Relaxed structures from a DFT study of these cases:
- Mo(C6H6)2 adsorbed on a full inhibitor layer of acetylacetone (enol) (bound by Hacac → C5H7O2* + ½ H2; 3.3 per nm²) on bare Mo(110)
- the reaction [C5H7O2]* + Mo(C6H6)2 → [C5H7O2]Mo(C6H6)* + C6H6 at a full inhibitor layer of acetylacetone (enol) (bound by Hacac → C5H7O2* + ½ H2; 3.3 per nm²) on bare Mo(110)
- the reaction Mo(C6H6)2 → C12H11Mo* + H* (by C-H scission) at a full inhibitor layer of acetylacetone (enol) (bound by Hacac → C5H7O2* + ½ H2; 3.3 per nm²) on bare Mo(110)
- Mo(C6H6)2 adsorbed on a full inhibitor layer of acetylacetone (enol) (bound by Hacac → C5H7O2* + ½ H2; 3.3 per nm²), less one molecule per cell, on bare Mo(110)
- the reaction Mo(C6H6)2 → C12H11Mo* + H* (by C-H scission) at a full inhibitor layer of acetylacetone (enol) (bound by Hacac → C5H7O2* + ½ H2; 3.3 per nm²), less one molecule per cell, on bare Mo(110)
- the reaction [C5H7O2]* + Mo(C6H6)2 → [C5H7O2]Mo(C6H6)* + C6H6 at a full inhibitor layer of acetylacetone (enol) (bound by Hacac → C5H7O2* + ½ H2; 3.3 per nm²), less one molecule per cell, on bare Mo(110)

They can include metastable forms and reference structures, such as a clean host or a free molecule. Learned potentials proposed many of the starting structures, and made any amorphous part.

A slab (C37H47Mo89O10), relaxed in r2SCAN+rVV10 with the first 44 atoms held:
183
Lattice="12.9631 0 0 -6.1003 11.8623 0 0 0 30" pbc="T T F"
Mo 6.482 0 6
Mo 9.15 0.539 6
Mo 11.819 1.078 6
Mo 1.525 1.618 6
Mo 4.194 2.157 6
Mo 6.863 2.696 6
Mo 9.532 3.235 6
Mo -0.762 3.774 6
Mo 1.906 4.314 6
Mo 4.575 4.853 6
Mo 7.244 5.392 6
Mo -3.05 5.931 6
Mo -0.381 6.47 6
Mo 2.288 7.01 6
Mo 4.957 7.549 6
Mo 7.625 8.088 6
Mo -2.669 8.627 6
Mo 0 9.166 6
Mo 2.669 9.706 6
Mo 5.338 10.245 6
Mo -4.957 10.784 6
Mo -2.288 11.323 6
Mo 0 0 8.223
Mo 2.669 0.539 8.223
Mo 5.338 1.078 8.223
Mo 8.007 1.618 8.223
Mo 10.676 2.157 8.223
Mo 0.381 2.696 8.223
Mo 3.05 3.235 8.223
Mo 5.719 3.774 8.223
Mo 8.388 4.314 8.223
Mo -1.906 4.853 8.223
Mo 0.763 5.392 8.223
Mo 3.431 5.931 8.223
Mo 6.1 6.47 8.223
Mo 8.769 7.01 8.223
Mo -1.525 7.549 8.223
Mo 1.144 8.088 8.223
Mo 3.813 8.627 8.223
Mo 6.482 9.166 8.223
Mo -3.813 9.706 8.223
Mo -1.144 10.245 8.223
Mo 1.525 10.784 8.223
Mo 4.194 11.323 8.223
Mo 9.146 0.509 10.431
Mo 11.809 1.066 10.426
Mo 6.867 2.67 10.417
Mo 9.52 3.269 10.446
Mo -0.752 3.77 10.435
Mo 1.893 4.336 10.377
Mo 7.647 8.069 10.384
Mo -2.68 8.643 10.39
Mo -2.284 11.319 10.449
Mo 1.548 1.603 10.455
Mo 4.216 2.152 10.491
Mo 4.585 4.856 10.511
Mo 7.253 5.383 10.455
Mo -3.034 5.942 10.473
Mo -0.381 6.489 10.489
Mo 2.275 7.029 10.506
Mo 4.963 7.546 10.456
Mo -0.005 9.184 10.496
Mo 2.67 9.7 10.521
Mo 5.356 10.235 10.462
Mo -4.959 10.795 10.492
Mo 0.396 11.851 10.482
Mo -0.053 0.105 12.62
Mo 5.236 1.11 12.612
Mo 8.053 1.631 12.649
Mo 10.701 2.132 12.556
Mo 0.388 2.8 12.571
Mo 2.895 3.254 12.635
Mo 8.369 4.286 12.621
Mo 3.524 5.832 12.622
Mo 6.17 6.549 12.643
Mo 8.835 6.934 12.619
Mo -1.577 7.715 12.629
Mo 3.796 8.659 12.637
Mo 6.483 9.046 12.603
Mo -3.835 9.738 12.568
Mo 2.583 0.599 12.703
Mo 0.773 5.443 12.665
Mo 1.133 8.059 12.727
Mo -1.144 10.294 12.666
Mo 1.468 10.841 12.693
Mo 4.19 11.295 12.688
Mo 5.892 3.739 12.755
Mo -1.701 4.872 12.768
O -1.345 3.19 14.131
O 9.668 5.475 14.084
O 8.786 0.075 14.176
O 4.899 6.339 14.241
O 5.715 11.18 14.215
O 5.152 2.39 14.282
O 0.767 6.552 14.348
O 1.367 0.271 14.351
O 2.528 8.48 14.381
C 3.767 4.294 14.497
C 5.129 4.951 14.525
C 7.662 9.761 14.513
O 0.25 10.343 14.549
C -4.285 10.825 14.508
C 9.344 2.42 14.557
C 3.842 2.825 14.61
C -0.521 5.964 14.609
C -2.966 6.758 14.625
C 6.199 9.928 14.595
C 8.396 1.316 14.735
C 10.783 2.18 14.674
C -1.529 7.058 14.701
H 8.946 3.361 14.962
H 7.971 8.903 15.093
H 3.029 4.742 15.174
H -2.346 11.305 15.203
H -1.29 7.812 15.462
H -2.802 9.642 15.469
C -3.175 10.666 15.499
H 8.09 6.972 15.645
H 6.536 0.84 15.683
H -0.541 1.25 15.679
C 2.312 8.394 15.662
H 4.42 9.485 15.671
H 0.332 4.314 15.751
C 5.879 4.812 15.834
H 6.865 5.275 15.773
C 5.497 9.384 15.801
C 0.41 10.049 15.801
H 3.299 1.157 15.886
C 7.514 1.238 15.93
C 11.376 1.505 15.862
C 3.291 2.241 15.878
C -0.393 5.123 15.868
C 9.161 7.018 15.856
H 3.966 7.071 15.938
H 5.739 8.332 15.949
H 2.254 2.556 16.004
H 10.829 0.592 16.098
H 6.008 3.76 16.081
H -1.355 4.683 16.136
H 7.377 2.237 16.342
H -3.57 7.982 16.307
C 1.366 9.17 16.309
C 3.071 7.387 16.461
H -3.479 10.909 16.523
H -0.965 11.566 16.527
H 5.315 5.292 16.646
H 9.394 6.242 16.597
H 2.426 6.509 16.582
H 7.981 0.611 16.701
H 11.319 2.181 16.728
H 3.874 2.6 16.738
H -0.071 5.781 16.687
H 5.772 9.942 16.703
C -0.504 10.638 16.845
H -1.298 9.937 17.114
H 1.325 9.028 17.382
H 6.695 11.645 17.368
H 3.316 7.767 17.454
H 0.074 10.83 17.75
C -5.418 11.552 18.031
H 1.062 1.823 18.079
H 7.415 9.388 18.188
C 1.387 0.851 18.429
C -5.007 10.276 18.493
C 2.506 0.739 19.291
C -3.885 10.164 19.352
H 3.039 1.629 19.603
H -3.574 9.19 19.712
C -3.181 11.327 19.752
H 10.97 1.143 20.223
Mo -5.383 11.599 20.3
H 4.727 10.517 20.403
H -2.331 11.242 20.419
C 11.656 0.607 20.868
C 5.475 11.058 20.971
H -0.235 2.39 21.491
C -0.309 1.313 21.585
H 6.344 9.273 21.85
C 6.392 10.354 21.79
C 0.606 0.608 22.405
C -5.574 11.06 22.508
H 1.378 1.147 22.941
H -4.862 10.519 23.12

A slab (C37H47Mo89O10), relaxed in r2SCAN+rVV10 with the first 44 atoms held:
183
Lattice="12.9631 0 0 -6.1003 11.8623 0 0 0 30" pbc="T T F"
Mo 6.482 0 6
Mo 9.15 0.539 6
Mo 11.819 1.078 6
Mo 1.525 1.618 6
Mo 4.194 2.157 6
Mo 6.863 2.696 6
Mo 9.532 3.235 6
Mo -0.762 3.774 6
Mo 1.906 4.314 6
Mo 4.575 4.853 6
Mo 7.244 5.392 6
Mo -3.05 5.931 6
Mo -0.381 6.47 6
Mo 2.288 7.01 6
Mo 4.957 7.549 6
Mo 7.625 8.088 6
Mo -2.669 8.627 6
Mo 0 9.166 6
Mo 2.669 9.706 6
Mo 5.338 10.245 6
Mo -4.957 10.784 6
Mo -2.288 11.323 6
Mo 0 0 8.223
Mo 2.669 0.539 8.223
Mo 5.338 1.078 8.223
Mo 8.007 1.618 8.223
Mo 10.676 2.157 8.223
Mo 0.381 2.696 8.223
Mo 3.05 3.235 8.223
Mo 5.719 3.774 8.223
Mo 8.388 4.314 8.223
Mo -1.906 4.853 8.223
Mo 0.763 5.392 8.223
Mo 3.431 5.931 8.223
Mo 6.1 6.47 8.223
Mo 8.769 7.01 8.223
Mo -1.525 7.549 8.223
Mo 1.144 8.088 8.223
Mo 3.813 8.627 8.223
Mo 6.482 9.166 8.223
Mo -3.813 9.706 8.223
Mo -1.144 10.245 8.223
Mo 1.525 10.784 8.223
Mo 4.194 11.323 8.223
Mo 9.147 0.518 10.416
Mo 11.808 1.068 10.423
Mo 6.868 2.675 10.413
Mo 9.523 3.274 10.443
Mo -0.751 3.769 10.435
Mo 1.895 4.331 10.378
Mo 7.255 5.387 10.446
Mo 7.655 8.074 10.384
Mo -2.689 8.657 10.409
Mo 1.542 1.6 10.465
Mo 4.208 2.145 10.499
Mo 4.584 4.853 10.508
Mo -3.03 5.949 10.476
Mo -0.382 6.49 10.485
Mo 2.281 7.029 10.514
Mo 4.96 7.541 10.454
Mo -0.009 9.177 10.496
Mo 2.671 9.696 10.518
Mo 5.356 10.233 10.455
Mo -4.955 10.798 10.505
Mo -2.292 11.319 10.451
Mo 0.39 11.85 10.47
Mo 12.885 0.097 12.612
Mo 5.251 1.109 12.603
Mo 8.045 1.633 12.628
Mo 10.687 2.135 12.562
Mo 0.394 2.789 12.569
Mo 2.904 3.243 12.638
Mo 8.376 4.297 12.616
Mo 3.525 5.828 12.623
Mo 6.169 6.541 12.644
Mo 8.825 6.939 12.613
Mo -1.588 7.695 12.635
Mo 6.485 9.049 12.577
Mo 1.495 10.842 12.632
Mo 5.906 3.756 12.736
Mo 0.772 5.432 12.654
Mo 1.142 8.052 12.737
Mo 3.816 8.663 12.666
Mo -3.828 9.774 12.656
Mo -1.154 10.288 12.653
Mo 4.18 11.314 12.666
Mo 2.583 0.569 12.775
Mo -1.687 4.848 12.766
O 8.774 0.05 14.149
O 9.675 5.463 14.081
O 5.214 2.42 14.246
O -1.389 3.18 14.159
O 4.878 6.365 14.245
O 5.645 11.222 14.216
O 1.23 0.324 14.34
O 0.809 6.531 14.342
O 0.308 10.116 14.311
O 2.567 8.489 14.414
C 7.578 9.779 14.411
C 3.782 4.288 14.502
C 5.131 4.979 14.518
C 6.07 9.939 14.532
C 9.287 2.401 14.56
C 3.899 2.823 14.587
C -0.476 5.934 14.605
C -2.924 6.753 14.586
C 8.355 1.278 14.716
C 10.731 2.173 14.686
C -1.485 7.023 14.693
C -4.477 10.915 14.732
H 8.875 3.332 14.976
H 7.867 8.924 15.012
H 3.041 4.711 15.194
H -1.253 7.76 15.468
H 6.545 0.615 15.644
H 8.129 7.071 15.58
C 0.253 9.837 15.587
H -1.844 9.879 15.647
H 3.642 1.071 15.724
H -0.623 1.24 15.749
H 0.38 4.284 15.745
C 2.295 8.414 15.688
C 3.418 2.13 15.822
C 5.89 4.846 15.822
H 6.828 5.403 15.787
C 9.201 7.095 15.791
C 5.476 9.441 15.81
H 4.396 9.598 15.803
C 7.465 1.135 15.902
C 11.29 1.498 15.893
C -0.343 5.095 15.863
H 5.675 8.377 15.927
H 2.342 2.243 15.962
H 6.118 3.802 16.025
H 3.938 7.097 16.021
H 10.731 0.589 16.111
H -1.304 4.66 16.139
H -3.491 8.079 16.169
C 1.221 9.1 16.25
C -4.106 10.915 16.201
H 7.201 2.118 16.287
C -1.007 10.246 16.252
H -1.099 11.337 16.26
C 3.064 7.463 16.548
H -3.297 11.585 16.461
H 9.407 6.363 16.583
H -3.854 9.918 16.554
H 7.981 0.579 16.697
H 3.945 2.513 16.706
H 5.281 5.231 16.653
H -0.013 5.754 16.678
H 5.887 9.977 16.675
H 11.201 2.177 16.752
H 2.417 6.606 16.768
H -4.996 11.248 16.753
H 1.047 8.929 17.305
H -1.09 9.871 17.271
H 3.354 7.92 17.499
H 5.725 7.319 17.755
H 3.551 10.366 17.76
H 7.641 8.88 18.099
H 5.523 11.818 18.27
C 6.036 7.578 18.758
C 3.853 10.53 18.788
C 7.129 8.456 18.955
C 4.966 11.356 19.077
H 2.292 9.272 19.62
H 4.5 6.381 19.712
C 3.135 9.916 19.842
C 5.341 7.045 19.869
Mo 5.332 9.326 20.069
C 7.539 8.791 20.269
H -4.589 9.463 20.422
C 5.354 11.576 20.421
H 12.309 0.342 20.641
C 5.743 7.387 21.184
C 3.523 10.133 21.187
C 6.847 8.254 21.383
C 4.631 10.967 21.476
H 5.202 6.995 22.037
H 2.98 9.655 21.993
H 7.151 8.518 22.388
H 4.933 11.129 22.503

A slab (C25H35Mo88O10), relaxed in r2SCAN+rVV10 with the first 44 atoms held:
158
Lattice="12.9631 0 0 -6.1003 11.8623 0 0 0 25" pbc="T T F"
Mo 6.482 0 6
Mo 9.15 0.539 6
Mo 11.819 1.078 6
Mo 1.525 1.618 6
Mo 4.194 2.157 6
Mo 6.863 2.696 6
Mo 9.532 3.235 6
Mo -0.762 3.774 6
Mo 1.906 4.314 6
Mo 4.575 4.853 6
Mo 7.244 5.392 6
Mo -3.05 5.931 6
Mo -0.381 6.47 6
Mo 2.288 7.01 6
Mo 4.957 7.549 6
Mo 7.625 8.088 6
Mo -2.669 8.627 6
Mo 0 9.166 6
Mo 2.669 9.706 6
Mo 5.338 10.245 6
Mo -4.957 10.784 6
Mo -2.288 11.323 6
Mo 0 0 8.223
Mo 2.669 0.539 8.223
Mo 5.338 1.078 8.223
Mo 8.007 1.618 8.223
Mo 10.676 2.157 8.223
Mo 0.381 2.696 8.223
Mo 3.05 3.235 8.223
Mo 5.719 3.774 8.223
Mo 8.388 4.314 8.223
Mo -1.906 4.853 8.223
Mo 0.763 5.392 8.223
Mo 3.431 5.931 8.223
Mo 6.1 6.47 8.223
Mo 8.769 7.01 8.223
Mo -1.525 7.549 8.223
Mo 1.144 8.088 8.223
Mo 3.813 8.627 8.223
Mo 6.482 9.166 8.223
Mo -3.813 9.706 8.223
Mo -1.144 10.245 8.223
Mo 1.525 10.784 8.223
Mo 4.194 11.323 8.223
Mo 9.147 0.518 10.415
Mo 11.808 1.067 10.423
Mo 6.868 2.676 10.412
Mo 9.524 3.274 10.443
Mo -0.751 3.769 10.435
Mo 1.895 4.33 10.378
Mo 7.256 5.388 10.445
Mo 7.654 8.076 10.387
Mo -2.69 8.657 10.408
Mo 1.542 1.599 10.466
Mo 4.208 2.144 10.501
Mo 4.585 4.854 10.507
Mo -3.031 5.949 10.475
Mo -0.381 6.49 10.484
Mo 2.282 7.029 10.513
Mo 4.961 7.543 10.454
Mo -0.009 9.177 10.494
Mo 2.672 9.697 10.519
Mo 5.356 10.232 10.458
Mo -4.956 10.798 10.507
Mo -2.293 11.319 10.451
Mo 0.39 11.85 10.47
Mo 12.884 0.095 12.615
Mo 5.253 1.107 12.604
Mo 8.046 1.634 12.627
Mo 10.687 2.135 12.561
Mo 0.395 2.789 12.569
Mo 2.905 3.243 12.64
Mo 8.377 4.298 12.615
Mo 3.526 5.828 12.621
Mo 6.171 6.543 12.642
Mo 8.824 6.94 12.613
Mo -1.587 7.694 12.632
Mo 6.482 9.051 12.588
Mo 1.494 10.843 12.631
Mo 5.909 3.759 12.734
Mo 0.773 5.432 12.652
Mo 1.143 8.052 12.734
Mo 3.816 8.664 12.666
Mo -3.829 9.773 12.657
Mo -1.155 10.284 12.652
Mo 4.181 11.315 12.668
Mo 2.584 0.568 12.776
Mo -1.686 4.849 12.763
O 8.773 0.05 14.147
O 9.68 5.463 14.079
O 5.217 2.427 14.243
O -1.387 3.182 14.155
O 4.881 6.369 14.241
O 5.646 11.215 14.218
O 1.23 0.322 14.339
O 0.816 6.532 14.339
O 0.308 10.116 14.308
O 2.57 8.498 14.409
C 7.58 9.778 14.419
C 3.786 4.294 14.502
C 5.135 4.984 14.515
C 9.292 2.399 14.561
C 3.903 2.829 14.588
C -0.468 5.934 14.602
C -2.916 6.753 14.582
C 6.073 9.936 14.558
C 8.357 1.279 14.714
C 10.736 2.173 14.687
C -1.477 7.023 14.689
C -4.475 10.915 14.735
H 8.88 3.331 14.974
H 7.877 8.923 15.016
H 3.046 4.718 15.192
H -1.246 7.76 15.463
H 6.538 0.624 15.627
H 8.139 7.067 15.579
C 0.256 9.837 15.585
H -1.841 9.887 15.642
H 3.649 1.076 15.724
H -0.607 1.251 15.737
H 0.387 4.284 15.742
C 2.304 8.426 15.684
C 3.423 2.135 15.822
C 5.905 4.858 15.814
H 6.856 5.389 15.755
C 9.211 7.097 15.788
C 7.458 1.139 15.893
C 11.308 1.508 15.892
C -0.335 5.095 15.861
C 5.501 9.489 15.871
H 4.42 9.638 15.878
H 2.348 2.247 15.963
H 6.11 3.812 16.035
H 3.973 7.14 16.017
H 10.756 0.6 16.132
H -1.296 4.66 16.137
H 5.717 8.437 16.055
H -3.485 8.082 16.164
C 1.226 9.104 16.247
C -4.1 10.925 16.203
H 7.195 2.123 16.276
C -1.005 10.246 16.25
H -1.09 11.337 16.265
C 3.086 7.484 16.539
H -3.274 11.578 16.452
H 5.318 5.277 16.643
H 9.424 6.366 16.579
H -3.876 9.927 16.573
H 7.964 0.58 16.691
H 11.232 2.197 16.744
H 3.95 2.519 16.707
H -0.004 5.754 16.675
H 2.456 6.611 16.746
H 5.925 10.086 16.689
H -4.978 11.291 16.749
H 1.06 8.939 17.304
H -1.091 9.865 17.267
H 3.357 7.937 17.494

A slab (C37H47Mo89O10), relaxed in r2SCAN+rVV10 with the first 44 atoms held:
183
Lattice="12.9631 0 0 -6.1003 11.8623 0 0 0 30" pbc="T T F"
Mo 6.482 0 6
Mo 9.15 0.539 6
Mo 11.819 1.078 6
Mo 1.525 1.618 6
Mo 4.194 2.157 6
Mo 6.863 2.696 6
Mo 9.532 3.235 6
Mo -0.762 3.774 6
Mo 1.906 4.314 6
Mo 4.575 4.853 6
Mo 7.244 5.392 6
Mo -3.05 5.931 6
Mo -0.381 6.47 6
Mo 2.288 7.01 6
Mo 4.957 7.549 6
Mo 7.625 8.088 6
Mo -2.669 8.627 6
Mo 0 9.166 6
Mo 2.669 9.706 6
Mo 5.338 10.245 6
Mo -4.957 10.784 6
Mo -2.288 11.323 6
Mo 0 0 8.223
Mo 2.669 0.539 8.223
Mo 5.338 1.078 8.223
Mo 8.007 1.618 8.223
Mo 10.676 2.157 8.223
Mo 0.381 2.696 8.223
Mo 3.05 3.235 8.223
Mo 5.719 3.774 8.223
Mo 8.388 4.314 8.223
Mo -1.906 4.853 8.223
Mo 0.763 5.392 8.223
Mo 3.431 5.931 8.223
Mo 6.1 6.47 8.223
Mo 8.769 7.01 8.223
Mo -1.525 7.549 8.223
Mo 1.144 8.088 8.223
Mo 3.813 8.627 8.223
Mo 6.482 9.166 8.223
Mo -3.813 9.706 8.223
Mo -1.144 10.245 8.223
Mo 1.525 10.784 8.223
Mo 4.194 11.323 8.223
Mo 4.214 2.167 10.45
Mo 6.865 2.673 10.375
Mo 9.547 3.253 10.442
Mo -0.764 3.767 10.446
Mo 1.889 4.285 10.436
Mo 7.253 5.409 10.445
Mo 7.663 8.077 10.401
Mo -2.68 8.644 10.429
Mo -2.328 11.303 10.433
Mo 0.367 11.858 10.436
Mo 9.125 0.526 10.45
Mo 11.81 1.091 10.47
Mo 1.524 1.603 10.46
Mo 4.556 4.848 10.506
Mo -3.013 5.93 10.459
Mo -0.372 6.45 10.455
Mo 2.274 7.008 10.497
Mo 4.94 7.537 10.462
Mo 0.017 9.196 10.473
Mo 2.675 9.703 10.522
Mo 5.337 10.254 10.471
Mo -4.975 10.793 10.483
Mo 8.312 4.297 12.518
Mo -1.53 7.631 12.531
Mo 2.727 0.609 12.589
Mo 5.261 1.038 12.55
Mo 8.066 1.6 12.56
Mo 10.627 2.123 12.622
Mo 0.751 5.406 12.62
Mo 6.101 6.512 12.644
Mo 1.131 8.041 12.64
Mo 3.796 8.597 12.63
Mo 6.436 9.014 12.567
Mo -1.124 10.253 12.628
Mo -0.025 0.082 12.697
Mo 2.949 3.215 12.681
Mo 5.89 3.707 12.654
Mo 3.47 5.839 12.66
Mo 8.861 7.038 12.689
Mo 4.242 11.299 12.717
Mo 0.357 2.716 12.817
Mo -1.95 4.843 12.8
Mo -3.844 9.719 12.763
Mo 1.54 10.858 12.785
H -1.307 3.269 13.721
O -4.552 11.52 14.038
O 9.331 5.183 14.131
O -0.012 6.807 14.059
O 5.584 2.226 14.191
O 4.954 6.09 14.303
O 0.271 9.868 14.297
O 5.733 11.159 14.294
O 2.524 8.151 14.371
O 2.827 11.087 14.402
C 4.02 3.93 14.54
C 5.302 4.724 14.535
C -1.291 6.176 14.499
C -2.471 7.171 14.485
C 8.241 0.439 14.6
C 9.142 1.651 14.612
C 4.255 2.486 14.557
H 8.528 2.577 14.643
C 7.427 9.418 14.56
C 6.019 9.827 14.606
C 9.222 6.483 14.718
C -4.377 10.306 14.775
C 0.756 2.717 15.05
H -2.362 8.053 15.118
H 7.554 8.496 15.112
H 1.457 4.765 15.23
H 3.32 4.28 15.293
H 6.268 0.14 15.481
H 4.15 0.588 15.488
H -0.127 0.765 15.492
H -1.831 10.094 15.531
H 7.179 4.628 15.648
C 2.25 8.1 15.643
C 0.186 9.493 15.552
C 3.833 1.61 15.696
C 10.106 1.748 15.686
H 4.177 9.499 15.669
C 7.273 0.421 15.773
H 2.762 1.619 15.848
C 1.307 3.833 15.777
C 6.109 4.524 15.806
H 5.382 8.209 15.824
C 5.24 9.286 15.766
C 0.426 1.596 15.909
O 10.656 2.856 15.978
C -1.164 5.784 15.952
H 3.8 6.658 15.973
H 7.475 6.654 16.009
C 8.559 6.572 16.059
H 4.126 11.5 16.074
H 7.209 1.418 16.21
H 5.939 3.52 16.191
H -2.018 5.156 16.221
H -0.207 5.281 16.171
C 1.149 8.741 16.195
C -4.069 10.503 16.234
C -1.06 9.87 16.267
H -3.328 11.272 16.424
C 3.049 7.204 16.537
H 1.53 11.584 16.533
C 10.327 0.58 16.59
H 4.318 1.944 16.625
H 5.789 5.24 16.574
H -1.191 6.668 16.603
H 8.943 7.443 16.591
H 8.804 5.689 16.655
H -3.73 9.564 16.672
H 5.592 9.738 16.705
H -4.99 10.789 16.752
Mo -0.483 3.304 16.874
H -1.408 9.076 16.929
H -0.905 10.765 16.88
H 2.364 6.501 17.015
H 11.29 0.662 17.086
C 1.695 3.804 17.152
H 0.957 8.532 17.242
C 0.751 1.54 17.298
H 3.535 7.769 17.336
H 9.552 0.628 17.362
H 2.167 4.658 17.622
H 0.482 0.675 17.895
C 1.38 2.662 17.915
H 8.355 4.966 18.735
H -2.424 6.107 18.724
C 9.267 4.396 18.869
C -2.471 5.033 18.857
H 1.566 2.665 18.984
C -1.276 4.308 19.049
H 8.233 2.518 19.111
C 9.197 3.012 19.085
H -0.352 4.841 19.234
C 10.352 2.288 19.297
C -1.349 2.912 19.265
H 10.297 1.229 19.514
H -0.493 2.371 19.639

A slab (C37H47Mo89O10, net moment 0.9 μB), relaxed in r2SCAN+rVV10 with the first 44 atoms held:
183
Lattice="12.9631 0 0 -6.1003 11.8623 0 0 0 30" pbc="T T F"
Mo 6.482 0 6
Mo 9.15 0.539 6
Mo 11.819 1.078 6
Mo 1.525 1.618 6
Mo 4.194 2.157 6
Mo 6.863 2.696 6
Mo 9.532 3.235 6
Mo -0.762 3.774 6
Mo 1.906 4.314 6
Mo 4.575 4.853 6
Mo 7.244 5.392 6
Mo -3.05 5.931 6
Mo -0.381 6.47 6
Mo 2.288 7.01 6
Mo 4.957 7.549 6
Mo 7.625 8.088 6
Mo -2.669 8.627 6
Mo 0 9.166 6
Mo 2.669 9.706 6
Mo 5.338 10.245 6
Mo -4.957 10.784 6
Mo -2.288 11.323 6
Mo 0 0 8.223
Mo 2.669 0.539 8.223
Mo 5.338 1.078 8.223
Mo 8.007 1.618 8.223
Mo 10.676 2.157 8.223
Mo 0.381 2.696 8.223
Mo 3.05 3.235 8.223
Mo 5.719 3.774 8.223
Mo 8.388 4.314 8.223
Mo -1.906 4.853 8.223
Mo 0.763 5.392 8.223
Mo 3.431 5.931 8.223
Mo 6.1 6.47 8.223
Mo 8.769 7.01 8.223
Mo -1.525 7.549 8.223
Mo 1.144 8.088 8.223
Mo 3.813 8.627 8.223
Mo 6.482 9.166 8.223
Mo -3.813 9.706 8.223
Mo -1.144 10.245 8.223
Mo 1.525 10.784 8.223
Mo 4.194 11.323 8.223
Mo 9.126 0.526 10.448
Mo 4.214 2.166 10.449
Mo 6.866 2.673 10.376
Mo 9.546 3.252 10.44
Mo -0.763 3.763 10.448
Mo 1.889 4.287 10.434
Mo 7.253 5.409 10.446
Mo 7.664 8.077 10.4
Mo -2.679 8.644 10.43
Mo -2.328 11.303 10.433
Mo 0.367 11.858 10.436
Mo 11.81 1.089 10.471
Mo 1.524 1.603 10.463
Mo 4.558 4.848 10.506
Mo -3.013 5.93 10.457
Mo -0.372 6.45 10.454
Mo 2.274 7.009 10.497
Mo 4.94 7.537 10.463
Mo 0.017 9.196 10.472
Mo 2.674 9.702 10.523
Mo 5.336 10.254 10.471
Mo -4.974 10.792 10.485
Mo 5.26 1.036 12.549
Mo 8.31 4.296 12.518
Mo -1.532 7.631 12.527
Mo 2.727 0.611 12.595
Mo 8.068 1.599 12.561
Mo 10.628 2.122 12.624
Mo 0.75 5.407 12.615
Mo 6.103 6.514 12.641
Mo 1.123 8.039 12.647
Mo 3.795 8.598 12.63
Mo 6.437 9.013 12.569
Mo -1.123 10.254 12.628
Mo -0.026 0.079 12.697
Mo 2.954 3.215 12.673
Mo 5.888 3.708 12.657
Mo 3.47 5.836 12.663
Mo 8.86 7.037 12.689
Mo 4.24 11.3 12.715
Mo 0.361 2.714 12.815
Mo -1.95 4.843 12.796
Mo -3.844 9.719 12.762
Mo 1.543 10.854 12.78
H -1.314 3.268 13.725
O -4.556 11.526 14.047
O 9.333 5.18 14.131
O -0.004 6.796 14.073
O 5.562 2.228 14.192
O 4.958 6.089 14.301
O 0.279 9.845 14.29
O 5.73 11.158 14.294
O 2.531 8.139 14.371
O 2.821 11.088 14.406
C 4.004 3.937 14.546
C 5.292 4.721 14.537
C -1.29 6.173 14.494
C -2.467 7.169 14.484
C 8.231 0.438 14.6
C 9.129 1.654 14.635
C 4.232 2.49 14.557
H 8.524 2.588 14.625
C 7.427 9.418 14.56
C 6.017 9.823 14.605
C 9.224 6.482 14.715
C -4.378 10.306 14.774
C 0.721 2.703 15.073
H -2.358 8.051 15.117
H 7.556 8.495 15.11
H 3.313 4.288 15.308
H 1.453 4.735 15.264
H 6.249 0.129 15.454
H 4.135 0.595 15.494
H -0.162 0.749 15.501
C 0.195 9.48 15.549
H -1.821 10.088 15.523
C 2.257 8.087 15.644
C 3.814 1.615 15.7
C 10.067 1.757 15.71
H 7.168 4.63 15.651
H 4.176 9.494 15.674
C 7.249 0.414 15.761
C 1.294 3.804 15.804
C 6.098 4.52 15.808
H 5.386 8.208 15.831
C 5.24 9.285 15.77
C 0.4 1.573 15.921
H 2.743 1.617 15.851
C -1.169 5.768 15.945
O 10.574 2.882 16.049
H 3.824 6.663 15.971
H 7.477 6.655 16.008
H 4.175 11.508 16.045
H -0.222 5.244 16.145
C 8.561 6.566 16.058
H 7.172 1.411 16.196
H 5.932 3.514 16.19
H -2.039 5.163 16.209
C 1.157 8.73 16.196
C -4.063 10.494 16.233
C -1.052 9.863 16.261
H -3.321 11.261 16.425
C 3.055 7.184 16.533
H 1.498 11.577 16.525
C 10.307 0.575 16.593
H 4.298 1.953 16.628
H 5.775 5.234 16.578
H 8.799 5.676 16.645
H -1.162 6.648 16.602
H 8.951 7.431 16.598
H -3.721 9.552 16.663
H 5.593 9.741 16.707
H -4.981 10.774 16.759
Mo -0.52 3.274 16.887
H -1.405 9.07 16.923
H -0.897 10.758 16.874
H 2.373 6.457 16.981
H 11.24 0.679 17.138
C 1.659 3.769 17.183
H 0.964 8.523 17.243
H 9.492 0.56 17.323
C 0.708 1.508 17.315
H 3.516 7.738 17.355
H 2.087 4.637 17.668
H 0.434 0.64 17.902
C 1.322 2.631 17.949
H 8.392 5.124 18.757
H -2.329 6.147 18.776
C 9.269 4.503 18.891
C -2.436 5.075 18.9
H 1.493 2.631 19.019
H 8.129 2.684 19.09
C 9.119 3.124 19.085
C -1.287 4.283 19.095
C 10.23 2.335 19.303
C -1.443 2.893 19.292
H -0.335 4.762 19.285
H 10.117 1.277 19.502
H -0.612 2.297 19.639
